Relaxed crystal structures

Mn(OH)Cl (P63mc), relaxed in r2SCAN+U+rVV10:
{"group": "P6_3mc", "cell": {"a": 3.493, "c": 10.135}, "sites": [["Mn", "2b", "1/3", "2/3", 0], ["O", "2a", 0, 0, 0.0759], ["H", "2a", 0, 0, 0.1716], ["Cl", "2b", "1/3", "2/3", 0.3348]]}

MnInGaO4 (R3m), relaxed in r2SCAN+U+rVV10:
{"group": "R3m", "cell": {"a": 3.328, "c": 26.206}, "sites": [["In", "3a", 0, 0, 0], ["Mn", "3a", 0, 0, 0.2143], ["Ga", "3a", 0, 0, 0.7808], ["O", "3a", 0, 0, 0.2926], ["O", "3a", 0, 0, 0.1144], ["O", "3a", 0, 0, 0.8551], ["O", "3a", 0, 0, 0.7066]]}

MnScAlO4 (R3m), relaxed in r2SCAN+U+rVV10:
{"group": "R3m", "cell": {"a": 3.23, "c": 25.742}, "sites": [["Sc", "3a", 0, 0, 0], ["Mn", "3a", 0, 0, 0.2138], ["Al", "3a", 0, 0, 0.7773], ["O", "3a", 0, 0, 0.2926], ["O", "3a", 0, 0, 0.1095], ["O", "3a", 0, 0, 0.8495], ["O", "3a", 0, 0, 0.7049]]}

Zn3MnO4 (P3m1), relaxed in r2SCAN+U+rVV10:
{"group": "P3m1", "cell": {"a": 3.245, "c": 10.575}, "sites": [["Mn", "1b", "1/3", "2/3", 0], ["O", "1b", "1/3", "2/3", 0.1955], ["Zn", "1c", "2/3", "1/3", 0.2546], ["O", "1c", "2/3", "1/3", 0.4408], ["Zn", "1b", "1/3", "2/3", 0.499], ["O", "1b", "1/3", "2/3", 0.6853], ["Zn", "1c", "2/3", "1/3", 0.7435], ["O", "1c", "2/3", "1/3", 0.9292]]}

Zn3MnO4 (P3m1), relaxed in HSE06+D3:
{"group": "P3m1", "cell": {"a": 3.241, "c": 10.508}, "sites": [["Mn", "1b", "1/3", "2/3", 0], ["O", "1b", "1/3", "2/3", 0.1952], ["Zn", "1c", "2/3", "1/3", 0.254], ["O", "1c", "2/3", "1/3", 0.4411], ["Zn", "1b", "1/3", "2/3", 0.4992], ["O", "1b", "1/3", "2/3", 0.6864], ["Zn", "1c", "2/3", "1/3", 0.7446], ["O", "1c", "2/3", "1/3", 0.9314]]}

Zn3MnO4 (R3m), relaxed in r2SCAN+U+rVV10:
{"group": "R3m", "cell": {"a": 3.229, "c": 31.97}, "sites": [["Mn", "3a", 0, 0, 0], ["O", "3a", 0, 0, 0.0644], ["Zn", "3a", 0, 0, 0.7514], ["O", "3a", 0, 0, 0.8128], ["Zn", "3a", 0, 0, 0.4996], ["O", "3a", 0, 0, 0.561], ["Zn", "3a", 0, 0, 0.2478], ["O", "3a", 0, 0, 0.3091]]}

MnScO3 (R3m), relaxed in r2SCAN+U+rVV10:
{"group": "R3m", "cell": {"a": 3.37, "c": 16.865}, "sites": [["Sc", "3a", 0, 0, 0], ["Mn", "3a", 0, 0, 0.4913], ["O", "3a", 0, 0, 0.3785], ["O", "3a", 0, 0, 0.6025], ["O", "3a", 0, 0, 0.1461]]}

MgZn2MnO4 (P3m1), relaxed in r2SCAN+U+rVV10:
{"group": "P3m1", "cell": {"a": 3.259, "c": 10.5}, "sites": [["Mn", "1b", "1/3", "2/3", 0], ["O", "1b", "1/3", "2/3", 0.1975], ["Zn", "1c", "2/3", "1/3", 0.2553], ["O", "1c", "2/3", "1/3", 0.4432], ["Zn", "1b", "1/3", "2/3", 0.5003], ["O", "1b", "1/3", "2/3", 0.6879], ["Mg", "1c", "2/3", "1/3", 0.7416], ["O", "1c", "2/3", "1/3", 0.929]]}

LuMnFeO4 (R3m), relaxed in r2SCAN+U+rVV10:
{"group": "R3m", "cell": {"a": 3.411, "c": 25.949}, "sites": [["Lu", "3a", 0, 0, 0], ["Mn", "3a", 0, 0, 0.2139], ["Fe", "3a", 0, 0, 0.7814], ["O", "3a", 0, 0, 0.2923], ["O", "3a", 0, 0, 0.1145], ["O", "3a", 0, 0, 0.8574], ["O", "3a", 0, 0, 0.7059]]}

Zn3MnO4 (Pmc21), relaxed in r2SCAN+U+rVV10:
{"group": "Pmc2_1", "cell": {"a": 3.24, "b": 11.365, "c": 5.24}, "sites": [["Mn", "2a", 0, 0.0828, 0], ["Zn", "2a", 0, 0.5819, -0.001], ["Zn", "2b", 0.5, 0.3376, -0.0015], ["Zn", "2b", 0.5, 0.8252, 0.0013], ["O", "2a", 0, 0.0904, 0.3911], ["O", "2a", 0, 0.5816, 0.376], ["O", "2b", 0.5, 0.3375, 0.3758], ["O", "2b", 0.5, 0.8252, 0.3765]]}

Zn3MnO4 (P3m1), relaxed in r2SCAN+U+rVV10:
{"group": "P3m1", "cell": {"a": 3.247, "c": 21.122}, "sites": [["Mn", "1b", "1/3", "2/3", 0], ["O", "1b", "1/3", "2/3", 0.097], ["Mn", "1c", "2/3", "1/3", 0.1323], ["O", "1c", "2/3", "1/3", 0.2302], ["Zn", "1b", "1/3", "2/3", 0.2597], ["O", "1b", "1/3", "2/3", 0.3529], ["Zn", "1c", "2/3", "1/3", 0.382], ["O", "1c", "2/3", "1/3", 0.4752], ["Zn", "1b", "1/3", "2/3", 0.5044], ["O", "1b", "1/3", "2/3", 0.5976], ["Zn", "1c", "2/3", "1/3", 0.6267], ["O", "1c", "2/3", "1/3", 0.72], ["Zn", "1b", "1/3", "2/3", 0.7491], ["O", "1b", "1/3", "2/3", 0.8423], ["Zn", "1c", "2/3", "1/3", 0.8714], ["O", "1c", "2/3", "1/3", 0.9644]]}
